Relaxed structures from a DFT study of a Si dangling bond (backed by two Ge and one O) near the interface of HfO2/SiO2 on Si0.75Ge0.25(001) strained to Si

They can include metastable forms and reference structures, such as a clean host or a free molecule. Learned potentials proposed many of the starting structures, and made any amorphous part.

A periodic cell (Ge44H7Hf66O260Si200, net moment 1 μB), relaxed in HSE06:
577
Lattice="10.8885 10.8885 0 -10.8885 10.8885 0 1.0626 -0.3853 38.1647" pbc="T T T"
O -2.569 8.128 0.15
O -8.044 13.643 0.099
O 2.84 13.65 0.098
O -2.565 19.013 0.149
Si -1.411 9.265 0.214
Si -6.843 14.741 0.236
Si 4.044 14.744 0.235
Si -1.409 20.153 0.213
Si 1.597 1.74 0.339
Si 2.001 7.06 0.304
Si -6.818 9.387 0.292
Si 4.086 9.408 0.287
Si 1.592 12.637 0.337
Si 2 17.948 0.299
Si -3.681 6.98 0.413
Si -3.677 17.866 0.412
Si -1.755 3.559 0.505
Si -3.394 12.683 0.507
Si 7.493 12.681 0.506
Si -1.755 14.45 0.505
Si 0.246 8.135 1.513
Si 0.249 19.025 1.512
Si 3.062 5.496 1.646
Ge -5.3 8.179 1.642
Ge 5.594 8.174 1.643
Ge -8.061 10.94 1.557
Si -2.38 10.931 1.647
Si 8.508 10.93 1.646
Ge 2.817 10.953 1.559
Si -5.214 13.659 1.627
Si 5.673 13.66 1.624
Si 3.062 16.389 1.645
Ge -2.585 5.382 1.745
Ge -2.585 16.271 1.747
Ge 0.063 2.751 1.772
Ge 0.061 13.643 1.774
Si -6.594 12.255 2.945
Si 4.296 12.259 2.944
Ge 1.549 4.208 3.005
Si -1.076 6.78 2.963
Si -9.372 9.521 2.98
Si 1.513 9.518 2.98
Ge -3.875 9.61 2.983
Ge 7.015 9.611 2.981
Ge 1.55 15.1 3.005
Si -1.074 17.67 2.962
Si -3.979 4.091 3.143
Si -6.557 6.799 3.112
Si 4.33 6.792 3.115
Si -3.978 14.979 3.145
Si -1.125 1.286 3.178
Si -1.125 12.175 3.179
Ge -2.484 19.038 4.349
Si -2.546 2.711 4.427
Si 0.194 5.503 4.444
Ge -2.484 8.15 4.35
Si -7.979 8.197 4.374
Si 2.911 8.197 4.371
Si -5.28 10.927 4.384
Si 5.608 10.928 4.382
Ge -7.958 13.617 4.36
Si -2.545 13.599 4.429
Ge 2.93 13.619 4.359
Si 0.194 16.392 4.444
Si -5.244 5.471 4.521
Si -10.633 10.839 4.477
Si 0.254 10.839 4.479
Si -5.244 16.355 4.524
Si 1.585 1.363 5.806
Si -1.161 4.091 5.782
Si 4.254 4.098 5.788
Si -3.85 6.826 5.826
Si 7.038 6.826 5.825
Si 1.563 6.852 5.752
Si -6.609 9.545 5.771
Si -1.151 9.513 5.775
Si 4.28 9.545 5.77
Si -3.916 12.254 5.754
Si 1.585 12.252 5.805
Si 6.972 12.255 5.753
Si -1.161 14.98 5.782
Si 4.254 14.99 5.786
Si 1.563 17.74 5.754
Si -1.149 20.401 5.774
Ge -2.537 10.886 7.136
Ge 8.352 10.887 7.133
Ge -5.279 13.603 7.149
Ge 5.609 13.605 7.146
Si 0.205 2.73 7.16
Si -2.486 5.468 7.175
Ge 2.9 5.477 7.16
Ge 0.18 8.145 7.173
Si -5.235 8.192 7.166
Si 5.654 8.193 7.165
Si -7.928 10.927 7.17
Si 2.961 10.927 7.169
Si 0.205 13.618 7.16
Si -2.486 16.356 7.175
Ge 2.9 16.366 7.161
Ge 0.179 19.034 7.174
Si -1.156 1.365 8.519
Ge -3.897 4.118 8.544
Si 1.536 4.103 8.547
Si -6.574 6.814 8.538
Si 4.314 6.814 8.537
Ge -9.325 9.567 8.546
Ge 1.564 9.567 8.545
Si -1.155 12.254 8.52
Ge -3.896 15.006 8.545
Si 1.536 14.991 8.547
Si -1.169 6.795 8.597
Si -3.886 9.533 8.56
Si 7.004 9.534 8.559
Si -6.601 12.255 8.587
Si 4.288 12.256 8.585
Si -1.169 17.683 8.598
Si 2.941 2.791 9.898
Si 0.202 5.444 9.95
Si -5.266 5.468 9.945
Si 5.622 5.468 9.945
Si -2.533 8.181 9.94
Si 8.355 8.182 9.94
Si -5.203 10.912 9.935
Si 0.14 10.891 9.91
Si 5.686 10.913 9.933
Si 11.028 10.891 9.91
Ge -2.533 13.582 9.949
Ge 8.356 13.582 9.949
Si 2.941 13.679 9.898
Si 0.202 16.332 9.95
Ge -7.927 8.17 9.954
Ge 2.962 8.17 9.953
Si 1.546 1.393 11.126
Si 1.546 12.282 11.126
Si -1.19 4.109 11.281
Si -3.911 6.829 11.278
Si 1.558 6.803 11.325
Si 6.977 6.829 11.277
Si -1.2 9.542 11.347
Si 9.688 9.542 11.347
Si -6.517 9.554 11.285
Si 4.371 9.554 11.284
Si -1.19 14.998 11.281
Si 1.557 17.691 11.325
Si 4.3 4.111 11.353
Si -3.892 12.227 11.396
Si 6.996 12.227 11.395
Si 4.3 15 11.353
Ge 0.165 2.654 12.543
Ge -7.937 10.99 12.5
Ge 2.952 10.989 12.5
Ge 0.166 13.542 12.543
Ge -2.565 5.473 12.683
Si 2.971 5.533 12.703
Ge -5.206 8.186 12.748
Si 0.2 8.177 12.676
Ge 5.682 8.187 12.748
Ge -2.565 16.362 12.683
Si 2.972 16.421 12.703
Si 0.199 19.065 12.675
Si -2.557 10.859 12.798
Si 8.331 10.859 12.798
Si -5.236 13.618 12.758
Si 5.653 13.618 12.758
Ge 1.558 4.072 13.88
Si -9.251 9.589 13.866
Si 1.637 9.589 13.866
Ge 1.558 14.96 13.88
Si -1.157 6.846 14.066
Si -6.61 12.218 14.065
Si -1.125 12.2 14.06
Si 4.279 12.218 14.065
Si 9.763 12.2 14.06
Si -3.913 14.991 14.149
Si 6.975 14.99 14.149
Si -1.157 17.734 14.066
Si -6.658 6.912 14.184
Si 4.231 6.912 14.184
Ge -3.858 9.517 14.347
Ge 7.031 9.517 14.346
Si 2.631 2.496 15.227
Si 0.012 5.205 15.219
Si 2.631 13.385 15.227
Si 0.012 16.094 15.219
Si 0.542 0.171 15.291
Si -2.191 2.963 15.309
Si -7.638 8.77 15.342
Si 3.251 8.771 15.342
Si 0.543 11.06 15.291
Si -2.191 13.852 15.309
Si -5.05 5.754 15.446
Si 5.838 5.755 15.446
Si -5.84 10.419 15.384
Si 5.049 10.419 15.384
Si -2.64 7.823 15.627
Si 8.248 7.823 15.627
O 1.556 1.374 15.727
O 1.557 12.262 15.727
O -1.089 4.097 15.777
O -1.089 14.986 15.777
O -3.827 6.741 15.886
O 7.061 6.742 15.886
H 0.769 5.812 16.332
H 0.77 16.701 16.331
O 3.054 3.289 16.577
O -2.732 13.087 16.648
O 8.156 13.087 16.648
O 3.054 14.177 16.577
O 0.302 10.242 16.696
O 0.302 21.13 16.696
O 2.474 8.651 16.814
H -5.599 10.847 16.792
H 5.29 10.847 16.792
O 2.474 19.539 16.814
O 5.125 5.39 16.865
O 5.124 16.279 16.865
O -1.99 8.063 17.12
O -1.99 18.952 17.12
Si 1.276 9.362 17.669
Si 1.276 20.251 17.669
Si 2.584 3.377 18.118
Si 2.584 14.265 18.118
O -4.423 14.421 18.063
O 6.465 14.421 18.063
O 1.065 3.979 18.232
O -0.847 5.911 18.168
Si -3.032 13.599 18.151
Si 7.856 13.599 18.151
O 1.065 14.867 18.232
O -0.847 16.799 18.168
Si 5.311 4.64 18.273
Si 5.311 15.529 18.273
Si -1.097 7.498 18.359
O 0.332 8.251 18.367
Si -1.097 18.386 18.359
O 0.332 19.139 18.367
O -1.669 3.471 18.63
O -1.669 14.36 18.63
O -8.225 12.792 18.748
O 2.664 12.792 18.749
O 3.821 4.213 18.781
Si -0.39 4.485 18.805
O -8.929 10.264 18.825
O 1.96 10.264 18.825
O 3.821 15.102 18.781
Si -0.39 15.373 18.805
O -3.418 12.377 19.111
O 7.471 12.377 19.11
O -4.949 5.564 19.447
O 5.939 5.564 19.447
Si -8.836 11.639 19.678
Si 2.053 11.639 19.678
O -1.87 7.745 19.791
O -1.869 18.634 19.791
O 0.548 1.251 20.046
O 0.548 12.14 20.046
O -4.233 10.071 20.131
O 6.656 10.071 20.131
O -0.18 4.709 20.378
Si -3.366 11.431 20.405
Si 7.523 11.43 20.405
O -0.18 15.597 20.378
O -1.776 11.135 20.614
O 9.113 11.135 20.615
Si -4.517 5.183 20.962
O -7.975 11.46 21.026
O 2.913 11.46 21.026
Si -4.517 16.071 20.962
Si -0.51 1.021 21.218
O -3.078 4.528 21.246
Si -0.51 11.909 21.217
O -3.078 15.417 21.246
Si -1.699 7.981 21.387
Si -1.699 18.869 21.387
Hf -4.9 8.792 21.454
Hf 5.988 8.792 21.454
O -5.624 15.049 21.595
O 5.264 15.049 21.595
O -4.524 6.654 21.663
O 6.365 6.654 21.663
O 3.235 5.759 21.832
O -0.541 8.939 21.782
O -3.835 12.097 21.79
O 7.054 12.097 21.789
O 3.235 16.648 21.832
O -0.541 19.828 21.782
Hf -1.188 4.455 21.988
O -6.743 8.226 22.043
O 4.145 8.226 22.043
Hf -1.188 15.343 21.988
O -0.866 2.405 22.059
O -0.866 13.293 22.059
O -1.582 6.567 22.23
O -3.047 8.551 22.198
O 7.841 8.551 22.198
O -1.582 17.455 22.23
O 2.841 3.147 22.331
O 1.549 7.706 22.313
O 2.841 14.035 22.331
O 1.549 18.594 22.313
Si 3.875 4.369 22.355
Si 3.875 15.258 22.355
O 0.148 0.274 22.497
Si 3.008 7.189 22.534
O 0.147 11.162 22.497
Si 3.008 18.077 22.534
O -5.481 10.253 22.736
O 5.408 10.253 22.735
Hf -7.764 11.922 22.935
Hf 3.125 11.922 22.935
O 0.377 4.801 23.31
Hf 0.691 9.234 23.294
O 0.377 15.689 23.31
Hf 0.692 20.122 23.294
O -8.3 9.957 23.445
O 2.588 9.957 23.445
Hf -3.322 6.629 23.486
Hf -3.322 17.518 23.486
Hf -4.319 11.734 23.681
Hf 6.569 11.734 23.68
O -6.008 12.82 23.732
O 4.88 12.821 23.732
O 1.575 1.818 23.882
O 1.575 12.707 23.881
O 3.83 4.599 24.009
O -4.429 5.005 23.987
O 3.83 15.488 24.009
O -4.429 15.893 23.987
Hf -0.461 1.54 24.112
O -2.045 4.86 24.107
Hf -0.461 12.429 24.112
O -2.045 15.749 24.106
O 3.34 7.209 24.206
O -5.018 7.603 24.208
O 5.871 7.603 24.209
O -2.493 12.868 24.161
O 8.396 12.868 24.161
O 3.34 18.098 24.206
Hf 1.833 3.828 24.337
Hf -6.452 9.191 24.287
Hf 4.437 9.191 24.287
Hf 1.833 14.716 24.336
O 0.564 7.825 24.823
O 0.564 18.714 24.823
Hf -0.474 6.029 24.889
O -2.171 7.434 24.942
O -0.256 10.609 24.896
O 10.633 10.609 24.896
Hf -0.474 16.918 24.889
O -2.171 18.323 24.942
O -4.677 10.152 25.052
O 6.211 10.152 25.052
Hf 5.032 5.914 25.152
O -7.185 11.216 25.229
O 3.703 11.217 25.229
Hf -3.4 14.492 25.176
Hf 7.488 14.492 25.176
Hf 5.032 16.802 25.152
O 0.107 3.061 25.42
O 0.106 13.949 25.419
O 1.366 5.481 25.615
O 1.366 16.369 25.615
O -4.324 12.562 25.685
O 6.564 12.562 25.685
Hf -6.361 13.072 25.866
Hf 4.527 13.072 25.866
O 2.704 3.003 26.052
O 2.704 13.892 26.051
O -5.314 14.892 26.093
O 5.574 14.892 26.093
Hf 2.147 7.312 26.171
O -7.189 8.77 26.186
O 3.7 8.77 26.186
Hf 2.147 18.2 26.171
O -4.2 6.263 26.49
O 6.689 6.263 26.49
O 3.744 6.022 26.669
O -2.287 9.761 26.68
O 8.602 9.761 26.68
O 3.744 16.91 26.669
O -1.11 5.992 26.766
O -1.111 16.88 26.765
Hf -2.595 7.574 26.942
Hf 8.293 7.574 26.942
Hf -0.369 10.422 26.95
Hf 10.52 10.422 26.95
Hf -4.07 10.638 26.913
Hf 6.819 10.638 26.912
O 1.45 0.768 27.019
O 1.273 9.115 27.034
O 1.45 11.656 27.018
O 1.274 20.004 27.034
O -2.912 3.748 27.07
Hf -7.876 10.465 27.072
Hf 3.012 10.465 27.072
O -2.912 14.636 27.071
O -0.966 1.45 27.203
O -0.966 12.339 27.203
Hf 0.93 2.705 27.32
Hf 0.929 13.594 27.319
O -6.204 11.783 27.508
O 4.684 11.783 27.507
O -4.391 8.818 27.721
O 6.497 8.818 27.72
Hf -4.385 4.912 28.058
Hf -4.386 15.801 28.058
O 1.933 6.894 28.227
O -0.921 7.927 28.181
O 1.933 17.783 28.227
O -0.921 18.816 28.18
O -3.635 12.022 28.34
O 7.253 12.022 28.34
O -0.51 3.907 28.361
O -0.51 14.796 28.36
O 2.234 3.778 28.48
Hf -2.023 13.38 28.539
Hf 8.865 13.38 28.539
O 2.234 14.666 28.479
O -5.988 14.564 28.631
O 4.901 14.564 28.63
Hf 3.371 5.462 28.653
O -2.871 6.167 28.706
Hf 3.371 16.35 28.652
O -2.871 17.056 28.705
Hf -0.939 5.851 28.906
Hf -0.939 16.74 28.905
O -5.679 6.392 29.006
O 5.21 6.392 29.006
O -8.123 9.71 29.034
O 2.765 9.71 29.034
O -0.274 10.321 29.029
O 10.615 10.321 29.029
Hf 0.824 8.503 29.136
Hf 0.824 19.391 29.136
Hf -5.3 12.764 29.361
Hf 5.589 12.764 29.36
O 0.915 1.861 29.52
Hf 5.763 8.329 29.55
O 0.914 12.75 29.519
Hf -5.125 8.328 29.551
O -3.598 14.346 29.569
O 7.291 14.346 29.569
O -5.49 10.478 29.808
O 5.398 10.478 29.807
O -7.164 12.39 30.058
O 3.724 12.39 30.057
O 0.169 6.929 30.272
O 0.169 17.817 30.271
Hf 2.35 2.963 30.362
O -1.629 12.75 30.427
O 9.26 12.75 30.427
Hf 2.349 13.851 30.361
O 2.887 5.098 30.536
O -3.514 8.21 30.535
O 7.374 8.21 30.533
O 2.887 15.986 30.535
Hf -7.285 10.359 30.682
Hf 3.604 10.36 30.682
Hf -0.003 11.365 30.742
Hf 10.886 11.365 30.742
O -1.35 4.637 30.916
O -1.351 15.526 30.914
O 0.895 9.349 31.044
O 0.896 20.237 31.043
O -6.48 8.475 31.056
O 4.409 8.476 31.055
O -5.039 13.374 31.404
O 5.849 13.374 31.403
Hf -2.966 14.118 31.558
Hf 7.923 14.119 31.558
O 1.942 0.836 31.76
O 1.06 3.676 31.825
O 1.941 11.725 31.759
O 1.059 14.565 31.823
Si -0.309 4.483 32.13
Si -3.178 8.4 32.1
Si 7.71 8.4 32.099
Si -0.31 15.372 32.127
O 3.507 3.379 32.221
O -3.818 4.913 32.245
O 3.506 14.267 32.22
O -3.819 15.801 32.245
Hf 0.269 7.854 32.302
Hf 0.268 18.743 32.301
O 2.396 7.204 32.42
O -1.72 7.838 32.358
O -1.013 10.977 32.437
O 9.876 10.977 32.436
O 2.395 18.092 32.42
O -1.72 18.726 32.356
O -3.425 9.943 32.483
O 7.464 9.944 32.481
Hf 2.513 5.178 32.617
Hf 2.512 16.066 32.616
Si -6.063 13.478 32.672
Si 4.825 13.478 32.672
O 0.35 5.8 32.774
O -3.077 12.585 32.794
O 7.812 12.586 32.793
O 0.349 16.689 32.773
O -4.383 7.581 32.914
O 6.505 7.582 32.913
O -7.677 9.831 32.859
O 3.21 9.831 32.858
O -6.642 11.999 33.038
O 4.246 11.998 33.036
O 4.73 5.945 33.102
Hf -6.835 7.943 33.122
Hf 4.055 7.945 33.119
Si -2.48 11.127 33.087
Si 8.409 11.127 33.086
Si -8.149 11.353 33.149
Si 2.739 11.353 33.148
O 4.731 16.833 33.103
O -1.116 3.573 33.238
O -1.119 14.462 33.236
Si -4.51 5.932 33.251
Si 6.378 5.932 33.251
O -5.465 14.189 34.011
O 5.424 14.188 34.01
O 0.296 8.702 34.096
O 0.294 19.592 34.095
O 1.917 0.773 34.464
O 1.916 11.663 34.463
O 2.443 5.195 34.578
O 2.44 16.08 34.577
O -3.701 5.835 34.663
O -2.626 10.943 34.709
O 8.262 10.942 34.708
O -3.703 16.724 34.664
Si -0.907 3.416 34.897
Si -0.908 14.307 34.894
O 3.421 7.605 34.977
O 3.418 18.488 34.977
O 0.619 2.87 35.24
O 0.618 13.76 35.236
O -1.263 4.891 35.438
O -1.624 7.445 35.41
O -2.093 13.372 35.428
O 8.795 13.37 35.428
O -1.263 15.781 35.435
O -1.627 18.336 35.409
O 3.483 2.518 35.494
Si -0.131 8.121 35.529
O 3.483 13.406 35.492
Si -5.781 13.664 35.538
Si 5.108 13.663 35.537
Si -0.133 19.011 35.528
Si 1.953 1.94 35.597
Si -2.403 6.045 35.626
Si 2.447 6.444 35.598
Si 1.952 12.831 35.595
Si -2.404 16.935 35.625
Si 2.442 17.327 35.599
Si -3.085 12.114 35.72
Si 7.803 12.111 35.72
O -4.695 12.441 35.663
O 6.194 12.44 35.662
O 0.941 6.969 35.885
O 0.937 17.856 35.88
O -0.077 9.189 36.783
O -5.45 14.649 36.796
O 5.439 14.65 36.794
O -0.076 20.078 36.782
O 1.866 1.241 37.053
O 2.857 5.877 37.068
O -3.023 5.978 37.123
O 1.862 12.134 37.052
O 2.843 16.755 37.069
O -3.021 16.864 37.123
O -2.779 11.654 37.228
O 8.11 11.652 37.227
H -5.106 9.577 37.251
H -0.202 3.612 37.351
H -0.203 14.502 37.35
O -6.868 7.907 37.984
O 4.018 7.923 38.017
